Relaxed crystal structures

BaInAsTe (P21/c), relaxed in r2SCAN+rVV10:
{"group": "P2_1/c", "cell": {"a": 8.103, "b": 8.494, "c": 7.857, "beta": 97.09}, "sites": [["Ba", "4e", 0.3135, 0.0688, 0.189], ["In", "4e", 0.0688, 0.6867, 0.0797], ["As", "4e", 0.09, 0.3936, 0.2351], ["Te", "4e", 0.6055, 0.2799, -0.0026]]}

Zn9In14Te6Se24 (C2), relaxed in r2SCAN+rVV10:
{"group": "C2", "cell": {"a": 5.92, "b": 17.549, "c": 28.98, "beta": 90}, "sites": [["Zn", "2a", 0, 0, 0], ["Zn", "2a", 0, 0.666, 0], ["Zn", "2a", 0, 0.334, 0], ["Zn", "4c", 0.5013, 0.0006, 0.1109], ["Zn", "4c", -0.0177, 0.1609, 0.1077], ["Zn", "4c", 0.5184, 0.3393, 0.1076], ["In", "4c", 0.4955, 0.1571, 0.2061], ["In", "4c", -0.0139, 0.336, 0.2037], ["In", "4c", 0.5015, 0.0101, 0.3034], ["In", "4c", 0.5001, 0.3331, 0.3032], ["In", "4c", 0.5001, 0.1543, 0.4016], ["In", "4c", -0.0006, 0.3318, 0.4016], ["In", "2b", 0, 0.5105, 0.5], ["In", "2b", 0, 0.833, 0.5], ["Te", "4c", 0.2514, 0.0825, 0.0546], ["Te", "4c", 0.75, 0.25, 0.054], ["Te", "4c", 0.2482, 0.4175, 0.0546], ["Se", "4c", 0.7688, 0.0761, 0.1575], ["Se", "4c", 0.2518, 0.2496, 0.1522], ["Se", "4c", 0.7303, 0.425, 0.1575], ["Se", "4c", 0.2173, 0.0817, 0.254], ["Se", "4c", 0.7717, 0.2415, 0.2585], ["Se", "4c", 0.2672, 0.4232, 0.2497], ["Se", "4c", 0.7845, 0.0837, 0.3519], ["Se", "4c", 0.2308, 0.2411, 0.348], ["Se", "4c", 0.7301, 0.4241, 0.3571], ["Se", "4c", 0.2163, 0.0818, 0.4505], ["Se", "4c", 0.7692, 0.2408, 0.4554], ["Se", "4c", 0.269, 0.4238, 0.4463]]}

LiZn3In5Te2Se9 (C2), relaxed in r2SCAN+rVV10:
{"group": "I2", "cell": {"a": 5.886, "b": 11.746, "c": 63.937, "beta": 90.06}, "sites": [["Zn", "2a", 0, 0, 0], ["Zn", "2b", 0.5, 0.2478, 0], ["Zn", "2a", 0, 0.4993, 0], ["Zn", "2b", 0.5, 0.7522, 0], ["Zn", "4c", 0.5012, 0.0015, 0.0505], ["Zn", "4c", -0.0159, 0.2402, 0.0492], ["Zn", "4c", 0.4989, 0.4992, 0.0486], ["Zn", "4c", 0.0195, 0.7603, 0.0489], ["In", "4c", 0.5201, 0.2398, 0.0948], ["In", "4c", -0.0052, 0.4944, 0.0952], ["In", "4c", 0.4866, 0.7581, 0.0935], ["Li", "4c", 0.0001, 0.247, 0.138], ["In", "4c", 0.4873, 0.0052, 0.1388], ["In", "4c", -0.0071, 0.754, 0.1403], ["Li", "4c", 0.5018, 0.7461, 0.1827], ["In", "4c", 0.5053, 0.2531, 0.1805], ["In", "4c", 0.0124, 0.505, 0.182], ["In", "4c", 0.5092, -0.0038, 0.2268], ["In", "4c", 0.0011, 0.2499, 0.2271], ["In", "4c", 0.0018, 0.7511, 0.2256], ["Te", "4c", 0.2516, 0.1238, 0.0248], ["Te", "4c", 0.7512, 0.3738, 0.0246], ["Te", "4c", 0.2496, 0.6256, 0.0245], ["Te", "4c", 0.748, 0.8766, 0.0248], ["Se", "4c", 0.7713, 0.1129, 0.0714], ["Se", "4c", 0.2506, 0.3717, 0.0697], ["Se", "4c", 0.7542, 0.6271, 0.0695], ["Se", "4c", 0.2309, 0.8873, 0.0714], ["Se", "4c", 0.2273, 0.1168, 0.1137], ["Se", "4c", 0.7268, 0.3832, 0.1185], ["Se", "4c", 0.2694, 0.6176, 0.1179], ["Se", "4c", 0.7696, 0.8862, 0.1139], ["Se", "4c", 0.7728, 0.1154, 0.1619], ["Se", "4c", 0.26, 0.3822, 0.1577], ["Se", "4c", 0.728, 0.6146, 0.1588], ["Se", "4c", 0.241, 0.8814, 0.1631], ["Se", "4c", 0.2346, 0.1161, 0.2029], ["Se", "4c", 0.7311, 0.3857, 0.2069], ["Se", "4c", 0.2747, 0.6156, 0.2072], ["Se", "4c", 0.7672, 0.884, 0.2023], ["Se", "4c", 0.7693, 0.1168, 0.252], ["Se", "4c", 0.2711, 0.3854, 0.2482]]}

Li2MgZn5In10Te4Se18 (C2), relaxed in r2SCAN+rVV10:
{"group": "I2", "cell": {"a": 5.907, "b": 11.783, "c": 64.047, "beta": 90.07}, "sites": [["Mg", "2a", 0, -0.0004, 0], ["Zn", "2b", 0.5, 0.2475, 0], ["Mg", "2a", 0, 0.4989, 0], ["Zn", "2b", 0.5, 0.7522, 0], ["Zn", "4c", 0.5013, 0.0015, 0.0519], ["Zn", "4c", -0.0159, 0.2397, 0.0505], ["Zn", "4c", 0.4988, 0.4993, 0.0499], ["Zn", "4c", 0.0196, 0.7606, 0.0502], ["In", "4c", 0.5207, 0.2398, 0.0957], ["In", "4c", -0.0051, 0.4942, 0.0965], ["In", "4c", 0.4866, 0.7577, 0.0943], ["Li", "4c", 0.0002, 0.2464, 0.1387], ["In", "4c", 0.4876, 0.0049, 0.1396], ["In", "4c", -0.0064, 0.7544, 0.1411], ["Li", "4c", 0.502, 0.7456, 0.1832], ["In", "4c", 0.5053, 0.2534, 0.1809], ["In", "4c", 0.0128, 0.5046, 0.1825], ["In", "4c", 0.5095, -0.0039, 0.2269], ["In", "4c", 0.0012, 0.2492, 0.2273], ["In", "4c", 0.0017, 0.7513, 0.2257], ["Te", "4c", 0.259, 0.1272, 0.0262], ["Te", "4c", 0.7435, 0.37, 0.026], ["Te", "4c", 0.2568, 0.6291, 0.0259], ["Te", "4c", 0.7403, 0.8728, 0.0263], ["Se", "4c", 0.7733, 0.1118, 0.0727], ["Se", "4c", 0.2489, 0.3724, 0.0709], ["Se", "4c", 0.756, 0.6262, 0.0707], ["Se", "4c", 0.2296, 0.8879, 0.0727], ["Se", "4c", 0.2291, 0.1169, 0.1145], ["Se", "4c", 0.7263, 0.3825, 0.1194], ["Se", "4c", 0.2696, 0.6182, 0.1188], ["Se", "4c", 0.7685, 0.8855, 0.1148], ["Se", "4c", 0.772, 0.1156, 0.1625], ["Se", "4c", 0.2595, 0.3819, 0.1583], ["Se", "4c", 0.7298, 0.6147, 0.1594], ["Se", "4c", 0.2415, 0.8814, 0.1637], ["Se", "4c", 0.2358, 0.1162, 0.2032], ["Se", "4c", 0.7321, 0.3852, 0.2072], ["Se", "4c", 0.2739, 0.6156, 0.2075], ["Se", "4c", 0.7669, 0.8838, 0.2025], ["Se", "4c", 0.7687, 0.1168, 0.2521], ["Se", "4c", 0.2704, 0.3849, 0.2482]]}

Li4MgZn11In20Te8Se36 (C2), relaxed in r2SCAN+rVV10:
{"group": "I2", "cell": {"a": 5.905, "b": 11.773, "c": 64.096, "beta": 90.07}, "sites": [["Zn", "2a", 0, -0.0002, 0], ["Zn", "2b", 0.5, 0.2459, 0], ["Mg", "2a", 0, 0.499, 0], ["Zn", "2b", 0.5, 0.7538, 0], ["Zn", "4c", 0.5012, 0.0013, 0.0506], ["Zn", "4c", -0.0161, 0.2374, 0.0499], ["Zn", "4c", 0.4989, 0.4992, 0.0497], ["Zn", "4c", 0.0197, 0.7629, 0.0495], ["In", "4c", 0.5203, 0.239, 0.0951], ["In", "4c", -0.0052, 0.4941, 0.0958], ["In", "4c", 0.4866, 0.7584, 0.0938], ["Li", "4c", 0.0007, 0.2466, 0.1384], ["In", "4c", 0.4874, 0.0047, 0.1392], ["In", "4c", -0.0068, 0.7537, 0.1407], ["Li", "4c", 0.5013, 0.7451, 0.1831], ["In", "4c", 0.5054, 0.2529, 0.1807], ["In", "4c", 0.0128, 0.5045, 0.1823], ["In", "4c", 0.5097, -0.004, 0.2269], ["In", "4c", 0.0014, 0.2493, 0.2272], ["In", "4c", 0.0017, 0.7512, 0.2256], ["Te", "4c", 0.25, 0.1231, 0.0248], ["Te", "4c", 0.7419, 0.3694, 0.0259], ["Te", "4c", 0.2586, 0.6296, 0.0257], ["Te", "4c", 0.7496, 0.8769, 0.0249], ["Se", "4c", 0.7698, 0.1107, 0.0719], ["Se", "4c", 0.2482, 0.3709, 0.0703], ["Se", "4c", 0.7565, 0.6276, 0.0701], ["Se", "4c", 0.2327, 0.8889, 0.0719], ["Se", "4c", 0.2287, 0.1169, 0.1142], ["Se", "4c", 0.7268, 0.3822, 0.1188], ["Se", "4c", 0.2692, 0.6181, 0.1182], ["Se", "4c", 0.7689, 0.8855, 0.1144], ["Se", "4c", 0.7718, 0.1152, 0.1622], ["Se", "4c", 0.26, 0.3819, 0.1581], ["Se", "4c", 0.7297, 0.6143, 0.1591], ["Se", "4c", 0.2418, 0.8807, 0.1634], ["Se", "4c", 0.2358, 0.116, 0.2031], ["Se", "4c", 0.7322, 0.3848, 0.207], ["Se", "4c", 0.2734, 0.6153, 0.2074], ["Se", "4c", 0.7666, 0.8835, 0.2025], ["Se", "4c", 0.7687, 0.1168, 0.252], ["Se", "4c", 0.2702, 0.3849, 0.2482]]}

KInTe2 (I4/mcm), relaxed in r2SCANh:
{"group": "I4/mcm", "cell": {"a": 8.726, "c": 7.378}, "sites": [["K", "4a", 0, 0, 0.25], ["In", "4b", 0, 0.5, 0.25], ["Te", "8h", 0.1731, 0.6731, 0]]}
